Relaxed surfaces of PtCd4 (Im-3m)

Miller indices refer to the conventional cell with roughly a = 6.1 Å. A slab's termination, or an adsorbate's site, needn't be the most stable one. Unless it was free, the lattice is the bulk crystal's, which may come from another functional.

A (110) slab with H added as an adsorbate (Cd16HPt4), relaxed in RPBE with the first 12 atoms held:
21
Lattice="6.3825 0 0 0 9.0262 0 0 0 23.4062" pbc="T T F"
Cd 1.439 0 5.825
Cd 4.943 0 5.825
Pt 3.191 0 7.948
Cd 1.626 2.384 8.059
Cd 4.756 2.384 8.059
Cd 1.626 6.642 8.059
Cd 4.756 6.642 8.059
Pt 0 4.513 8.522
Cd 1.642 0 10.255
Cd 4.74 0 10.255
Cd 1.642 4.513 10.651
Cd 4.74 4.513 10.651
Pt 0 0 12.382
Cd 1.602 2.14 12.835
Cd 4.781 2.14 12.835
Cd 1.602 6.886 12.835
Cd 4.781 6.886 12.835
Pt 3.191 4.513 12.937
Cd 1.604 4.513 15.084
Cd 4.779 4.513 15.084
H 0 4.513 16.125

A (110) slab with OH added as an adsorbate (Cd16HOPt4), relaxed in RPBE with the first 12 atoms held:
22
Lattice="6.3825 0 0 0 9.0262 0 0 0 23.4062" pbc="T T F"
Cd 1.439 0 5.825
Cd 4.943 0 5.825
Pt 3.191 0 7.948
Cd 1.626 2.384 8.059
Cd 4.756 2.384 8.059
Cd 1.626 6.642 8.059
Cd 4.756 6.642 8.059
Pt 0 4.513 8.522
Cd 1.642 0 10.255
Cd 4.74 0 10.255
Cd 1.642 4.513 10.651
Cd 4.74 4.513 10.651
Pt 0 9.02 12.386
Cd 1.611 2.128 12.841
Cd 4.773 2.128 12.842
Pt 3.192 4.509 12.939
Cd 1.609 6.888 12.854
Cd 4.776 6.886 12.853
Cd 1.657 4.506 15.118
Cd 4.723 4.499 15.119
O 0 4.574 16.604
H 0.002 3.794 17.185
